Relaxed structures from a DFT study of Ti(CH2) adsorbed on Si-terminated TiSi(210) (axes b < c < a)

They can include metastable forms and reference structures, such as a clean host or a free molecule. Learned potentials proposed many of the starting structures, and made any amorphous part.

A slab (CH2Si32Ti33, net moment 0.4 μB), relaxed in rev-vdW-DF2 with the first 36 atoms held:
68
Lattice="10.9641 0 0 -4.5495 8.8918 0 0 0 25" pbc="T T F"
Si -0.157 1.901 6
Si 4.657 3.206 6
Si -2.432 6.347 6
Si 2.382 7.652 6
Ti 2.087 3.151 6.142
Ti 6.984 4.295 6.142
Ti -0.188 7.597 6.142
Ti 4.709 8.741 6.142
Ti 1.447 0.019 6.636
Ti 6.344 1.162 6.636
Ti -0.828 4.465 6.636
Ti 4.069 5.608 6.636
Si 3.774 1.107 6.778
Si 8.588 2.413 6.778
Si 1.499 5.553 6.778
Si 6.313 6.859 6.778
Si 8.401 0.67 8.426
Si 2.251 1.975 8.426
Si 6.126 5.116 8.426
Si -0.024 6.421 8.426
Ti -0.319 1.92 8.568
Ti 4.578 3.064 8.568
Ti -2.594 6.366 8.568
Ti 2.303 7.51 8.568
Ti 7.73 3.234 9.062
Ti 1.663 4.377 9.062
Ti 5.455 7.68 9.062
Ti -0.612 8.823 9.062
Si 6.182 1.181 9.204
Si -0.907 4.322 9.204
Si 3.907 5.627 9.204
Si -3.182 8.768 9.204
Si -0.155 0.744 10.852
Si 3.72 3.885 10.852
Si -2.43 5.19 10.852
Si 1.445 8.331 10.852
Ti 2.191 1.805 11.015
Ti 5.951 5.145 11.047
Ti -0.115 6.28 11.022
Ti 8.228 0.696 11.062
Ti 5.314 1.99 11.522
Ti -0.763 3.151 11.521
Si 1.523 4.356 11.549
Ti 3.034 6.452 11.541
Ti -3.035 7.589 11.514
Si 7.617 3.133 11.649
Si 5.332 7.58 11.638
Si -0.762 8.787 11.639
Si 1.242 2.684 13.272
Ti -0.236 0.61 13.373
Ti 3.588 3.81 13.358
Ti -2.477 5.095 13.367
Ti 1.315 8.329 13.36
Si 6.214 3.922 13.524
Si -0.991 7.21 13.539
Ti 0.63 5.287 13.644
Si 3.893 8.333 13.568
Ti 2.944 0.891 13.798
Ti 7.922 1.909 13.81
Ti 5.587 6.346 13.782
Si 5.329 1.777 14.203
Si -3.214 7.654 14.209
Si -0.86 3.234 14.297
Si 2.925 6.168 14.265
C 3.812 2.546 15.317
Ti 2.006 3.819 15.395
H 3.197 1.69 15.76
H 4.439 2.87 16.17

A slab (CH2Si32Ti33), relaxed in rev-vdW-DF2 with the first 36 atoms held:
68
Lattice="10.9641 0 0 -4.5495 8.8918 0 0 0 25" pbc="T T F"
Si -0.157 1.901 6
Si 4.657 3.206 6
Si -2.432 6.347 6
Si 2.382 7.652 6
Ti 2.087 3.151 6.142
Ti 6.984 4.295 6.142
Ti -0.188 7.597 6.142
Ti 4.709 8.741 6.142
Ti 1.447 0.019 6.636
Ti 6.344 1.162 6.636
Ti -0.828 4.465 6.636
Ti 4.069 5.608 6.636
Si 3.774 1.107 6.778
Si 8.588 2.413 6.778
Si 1.499 5.553 6.778
Si 6.313 6.859 6.778
Si 8.401 0.67 8.426
Si 2.251 1.975 8.426
Si 6.126 5.116 8.426
Si -0.024 6.421 8.426
Ti -0.319 1.92 8.568
Ti 4.578 3.064 8.568
Ti -2.594 6.366 8.568
Ti 2.303 7.51 8.568
Ti 7.73 3.234 9.062
Ti 1.663 4.377 9.062
Ti 5.455 7.68 9.062
Ti -0.612 8.823 9.062
Si 6.182 1.181 9.204
Si -0.907 4.322 9.204
Si 3.907 5.627 9.204
Si -3.182 8.768 9.204
Si -0.155 0.744 10.852
Si 3.72 3.885 10.852
Si -2.43 5.19 10.852
Si 1.445 8.331 10.852
Ti 8.229 0.728 10.989
Ti 2.171 1.821 11.039
Ti 5.962 5.111 11.036
Ti -0.1 6.271 11.045
Ti 5.326 2.002 11.503
Ti -0.751 3.147 11.514
Ti 3.034 6.423 11.509
Ti -3.012 7.585 11.518
Si 1.514 4.343 11.631
Si 5.379 7.544 11.562
Si -0.757 8.793 11.626
Si 7.632 3.131 11.693
Si 3.838 8.356 13.17
Ti -0.276 0.615 13.362
Ti 3.579 3.935 13.362
Ti -2.485 5.098 13.366
Ti 1.288 8.378 13.388
Si 1.291 2.723 13.518
Si -0.976 7.174 13.538
Si 6.186 3.928 13.554
Ti 2.921 0.823 13.765
Ti 0.672 5.273 13.778
Ti 5.562 6.388 13.752
Ti 7.889 1.827 13.99
Si 5.175 1.871 14.156
Si -0.93 3.221 14.188
Si -3.242 7.641 14.22
Si 2.996 6.342 14.302
Ti 4.211 8.406 15.542
C 7.858 1.134 16.091
H 6.987 1.557 16.604
H 8.791 1.257 16.727

A slab (CH2Si32Ti33, net moment 0.4 μB), relaxed in rev-vdW-DF2 with the first 36 atoms held:
68
Lattice="10.9641 0 0 -4.5495 8.8918 0 0 0 25" pbc="T T F"
Si -0.157 1.901 6
Si 4.657 3.206 6
Si -2.432 6.347 6
Si 2.382 7.652 6
Ti 2.087 3.151 6.142
Ti 6.984 4.295 6.142
Ti -0.188 7.597 6.142
Ti 4.709 8.741 6.142
Ti 1.447 0.019 6.636
Ti 6.344 1.162 6.636
Ti -0.828 4.465 6.636
Ti 4.069 5.608 6.636
Si 3.774 1.107 6.778
Si 8.588 2.413 6.778
Si 1.499 5.553 6.778
Si 6.313 6.859 6.778
Si 8.401 0.67 8.426
Si 2.251 1.975 8.426
Si 6.126 5.116 8.426
Si -0.024 6.421 8.426
Ti -0.319 1.92 8.568
Ti 4.578 3.064 8.568
Ti -2.594 6.366 8.568
Ti 2.303 7.51 8.568
Ti 7.73 3.234 9.062
Ti 1.663 4.377 9.062
Ti 5.455 7.68 9.062
Ti -0.612 8.823 9.062
Si 6.182 1.181 9.204
Si -0.907 4.322 9.204
Si 3.907 5.627 9.204
Si -3.182 8.768 9.204
Si -0.155 0.744 10.852
Si 3.72 3.885 10.852
Si -2.43 5.19 10.852
Si 1.445 8.331 10.852
Ti 8.226 0.698 11.042
Ti 2.154 1.838 11.03
Ti 5.955 5.141 11.048
Ti -0.066 6.242 10.966
Ti 5.329 2.02 11.512
Ti -0.739 3.131 11.509
Ti 3.023 6.435 11.542
Ti -3.056 7.601 11.507
Si 7.631 3.134 11.626
Si 5.327 7.574 11.64
Si -0.765 8.854 11.565
Si 1.52 4.331 11.658
Si -1.042 7.104 13.094
Ti -0.181 0.595 13.37
Ti 3.614 3.884 13.362
Ti -2.467 5.024 13.396
Ti 1.248 8.299 13.387
Si 6.191 3.911 13.525
Si 3.908 8.364 13.493
Si 1.342 2.693 13.556
Ti 2.996 0.726 13.805
Ti 7.891 1.909 13.769
Ti 0.616 5.318 13.8
Ti 5.608 6.351 13.793
Si 5.26 1.827 14.195
Si -0.901 3.148 14.211
Si 3.013 6.209 14.236
Si -3.121 7.574 14.294
C 1.463 6.842 15.324
Ti -0.7 7.119 15.438
H 1.488 7.995 15.401
H 1.76 6.574 16.359

A slab (CH2Si32Ti33), relaxed in rev-vdW-DF2 with the first 36 atoms held:
68
Lattice="10.9641 0 0 -4.5495 8.8918 0 0 0 25" pbc="T T F"
Si -0.157 1.901 6
Si 4.657 3.206 6
Si -2.432 6.347 6
Si 2.382 7.652 6
Ti 2.087 3.151 6.142
Ti 6.984 4.295 6.142
Ti -0.188 7.597 6.142
Ti 4.709 8.741 6.142
Ti 1.447 0.019 6.636
Ti 6.344 1.162 6.636
Ti -0.828 4.465 6.636
Ti 4.069 5.608 6.636
Si 3.774 1.107 6.778
Si 8.588 2.413 6.778
Si 1.499 5.553 6.778
Si 6.313 6.859 6.778
Si 8.401 0.67 8.426
Si 2.251 1.975 8.426
Si 6.126 5.116 8.426
Si -0.024 6.421 8.426
Ti -0.319 1.92 8.568
Ti 4.578 3.064 8.568
Ti -2.594 6.366 8.568
Ti 2.303 7.51 8.568
Ti 7.73 3.234 9.062
Ti 1.663 4.377 9.062
Ti 5.455 7.68 9.062
Ti -0.612 8.823 9.062
Si 6.182 1.181 9.204
Si -0.907 4.322 9.204
Si 3.907 5.627 9.204
Si -3.182 8.768 9.204
Si -0.155 0.744 10.852
Si 3.72 3.885 10.852
Si -2.43 5.19 10.852
Si 1.445 8.331 10.852
Ti 8.232 0.69 11.041
Ti 2.173 1.815 11.03
Ti 5.949 5.135 11.036
Ti -0.106 6.274 11.05
Ti 5.329 1.999 11.526
Ti -0.754 3.139 11.504
Ti -3.007 7.596 11.511
Si 7.634 3.127 11.619
Si 1.502 4.358 11.62
Ti 3.056 6.439 11.563
Si 5.362 7.57 11.637
Si -0.746 8.796 11.639
Ti -0.227 0.628 13.349
Ti 3.545 3.879 13.273
Si 6.169 3.941 13.427
Ti -2.492 5.087 13.36
Ti 1.31 8.374 13.378
Si 3.889 8.388 13.442
Si 1.268 2.701 13.482
Si -0.95 7.165 13.539
Ti 2.938 0.837 13.783
Ti 7.856 1.912 13.778
Ti 0.671 5.239 13.802
Ti 5.612 6.362 13.861
Si -0.95 3.179 14.197
Si -3.184 7.656 14.19
Si 5.235 1.884 14.277
Si 2.972 6.237 14.359
Ti 4.567 4.295 15.48
C 4.4 6.334 15.78
H 4.637 7.383 16.015
H 4.218 5.854 16.781

A slab (CH2Si32Ti33, net moment 0.8 μB), relaxed in rev-vdW-DF2 with the first 36 atoms held:
68
Lattice="10.9641 0 0 -4.5495 8.8918 0 0 0 25" pbc="T T F"
Si -0.157 1.901 6
Si 4.657 3.206 6
Si -2.432 6.347 6
Si 2.382 7.652 6
Ti 2.087 3.151 6.142
Ti 6.984 4.295 6.142
Ti -0.188 7.597 6.142
Ti 4.709 8.741 6.142
Ti 1.447 0.019 6.636
Ti 6.344 1.162 6.636
Ti -0.828 4.465 6.636
Ti 4.069 5.608 6.636
Si 3.774 1.107 6.778
Si 8.588 2.413 6.778
Si 1.499 5.553 6.778
Si 6.313 6.859 6.778
Si 8.401 0.67 8.426
Si 2.251 1.975 8.426
Si 6.126 5.116 8.426
Si -0.024 6.421 8.426
Ti -0.319 1.92 8.568
Ti 4.578 3.064 8.568
Ti -2.594 6.366 8.568
Ti 2.303 7.51 8.568
Ti 7.73 3.234 9.062
Ti 1.663 4.377 9.062
Ti 5.455 7.68 9.062
Ti -0.612 8.823 9.062
Si 6.182 1.181 9.204
Si -0.907 4.322 9.204
Si 3.907 5.627 9.204
Si -3.182 8.768 9.204
Si -0.155 0.744 10.852
Si 3.72 3.885 10.852
Si -2.43 5.19 10.852
Si 1.445 8.331 10.852
Ti 8.227 0.705 11.026
Ti 2.173 1.821 11.043
Ti 5.957 5.119 11.018
Ti -0.104 6.267 11.054
Ti 5.313 1.996 11.513
Ti -0.754 3.152 11.522
Ti -3.024 7.58 11.535
Si 7.621 3.131 11.649
Si 1.519 4.348 11.64
Ti 3.06 6.439 11.555
Si 5.356 7.565 11.591
Si -0.761 8.786 11.637
Ti -0.245 0.659 13.276
Ti 3.586 3.873 13.345
Ti -2.495 5.071 13.368
Ti 1.297 8.359 13.362
Si 3.856 8.403 13.361
Si 1.302 2.73 13.531
Si 6.169 3.923 13.538
Si -0.978 7.17 13.557
Ti 2.922 0.818 13.783
Ti 7.886 1.894 13.812
Ti 0.645 5.255 13.795
Ti 5.531 6.376 13.802
Si 5.233 1.829 14.196
Si -0.937 3.188 14.224
Si -3.264 7.638 14.231
Si 2.942 6.245 14.304
Ti 5.534 8.498 15.471
C 4.29 6.698 15.692
H 3.739 7.493 16.256
H 4.472 5.87 16.398
